Relaxed structures: Sr4SbBiO

In Sr4SbBiO, every Sb atom was replaced by P or As. Each began in the structure of Sr4SbBiO, and the atoms and the lattice relaxed within its symmetry.

Sr4SbBiO (I4mm), relaxed in r2SCAN+D3(BJ)-ATM (our DFT code):
{"group": "I4mm", "cell": {"a": 4.966, "c": 17.534}, "sites": [["Bi", "2a", 0, 0, 0.1971], ["O", "2a", 0, 0, 0.8507], ["Sb", "2a", 0, 0, 0.4729], ["Sr", "2a", 0, 0, 0.6596], ["Sr", "2a", 0, 0, 0.9992], ["Sr", "4b", 0, 0.5, 0.3382]]}

Sr4SbBiO (I4mm), relaxed in PBEsol+D3 (SIESTA):
{"group": "I4mm", "cell": {"a": 4.92, "c": 17.179}, "sites": [["Bi", "2a", 0, 0, 0.1959], ["O", "2a", 0, 0, 0.8474], ["Sb", "2a", 0, 0, 0.4743], ["Sr", "2a", 0, 0, 0.6633], ["Sr", "2a", 0, 0, 0.9993], ["Sr", "4b", 0, 0.5, 0.338]]}

Sr4PBiO (I4mm), relaxed in r2SCAN+D3(BJ)-ATM (our DFT code):
{"group": "I4mm", "cell": {"a": 4.864, "c": 17.167}, "sites": [["Bi", "2a", 0, 0, 0.1965], ["O", "2a", 0, 0, 0.8593], ["P", "2a", 0, 0, 0.4674], ["Sr", "2a", 0, 0, 0.0011], ["Sr", "2a", 0, 0, 0.6453], ["Sr", "4b", 0, 0.5, 0.3433]]}

Sr4PBiO (I4mm), relaxed in PBEsol+D3 (SIESTA):
{"group": "I4mm", "cell": {"a": 4.824, "c": 16.954}, "sites": [["Bi", "2a", 0, 0, 0.1964], ["O", "2a", 0, 0, 0.8588], ["P", "2a", 0, 0, 0.4673], ["Sr", "2a", 0, 0, 0.0014], ["Sr", "2a", 0, 0, 0.6456], ["Sr", "4b", 0, 0.5, 0.3433]]}

Sr4AsBiO (I4mm), relaxed in r2SCAN+D3(BJ)-ATM (our DFT code):
{"group": "I4mm", "cell": {"a": 4.888, "c": 17.281}, "sites": [["As", "2a", 0, 0, 0.4689], ["Bi", "2a", 0, 0, 0.1966], ["O", "2a", 0, 0, 0.8577], ["Sr", "2a", 0, 0, 0.0004], ["Sr", "2a", 0, 0, 0.6487], ["Sr", "4b", 0, 0.5, 0.3419]]}

Sr4AsBiO (I4mm), relaxed in PBEsol+D3 (SIESTA):
{"group": "I4mm", "cell": {"a": 4.847, "c": 17.052}, "sites": [["As", "2a", 0, 0, 0.4693], ["Bi", "2a", 0, 0, 0.1962], ["O", "2a", 0, 0, 0.8569], ["Sr", "2a", 0, 0, 0.0007], ["Sr", "2a", 0, 0, 0.6497], ["Sr", "4b", 0, 0.5, 0.3417]]}

Sr4AsBiO (I4mm), held on the lattice of Sr4SbBiO, relaxed in r2SCAN (our DFT code):
{"group": "I4mm", "cell": {"a": 4.987, "c": 17.66}, "sites": [["As", "2a", 0, 0, 0.4678], ["Bi", "2a", 0, 0, 0.1972], ["O", "2a", 0, 0, 0.86], ["Sr", "2a", 0, 0, 0.6466], ["Sr", "2a", 0, 0, 0.9992], ["Sr", "4b", 0, 0.5, 0.3427]]}

Sr4AsBiO (I4mm), held on the lattice of Sr4SbBiO, relaxed in PBEsol (our DFT code):
{"group": "I4mm", "cell": {"a": 4.932, "c": 17.488}, "sites": [["As", "2a", 0, 0, 0.4676], ["Bi", "2a", 0, 0, 0.1971], ["O", "2a", 0, 0, 0.8604], ["Sr", "2a", 0, 0, 0.6465], ["Sr", "2a", 0, 0, 0.9994], ["Sr", "4b", 0, 0.5, 0.3426]]}

Sr4AsBiO (I4mm), held on the lattice of Sr4SbBiO, relaxed in r2SCAN+D3(BJ)-ATM (our DFT code):
{"group": "I4mm", "cell": {"a": 4.966, "c": 17.535}, "sites": [["As", "2a", 0, 0, 0.4681], ["Bi", "2a", 0, 0, 0.197], ["O", "2a", 0, 0, 0.8592], ["Sr", "2a", 0, 0, 0.6473], ["Sr", "2a", 0, 0, 0.9996], ["Sr", "4b", 0, 0.5, 0.3425]]}

Sr4AsBiO (I4mm), held on the lattice of Sr4SbBiO, relaxed in PBEsol+D3 (SIESTA):
{"group": "I4mm", "cell": {"a": 4.921, "c": 17.171}, "sites": [["As", "2a", 0, 0, 0.4685], ["Bi", "2a", 0, 0, 0.1966], ["O", "2a", 0, 0, 0.8575], ["Sr", "2a", 0, 0, 0.0002], ["Sr", "2a", 0, 0, 0.649], ["Sr", "4b", 0, 0.5, 0.3422]]}
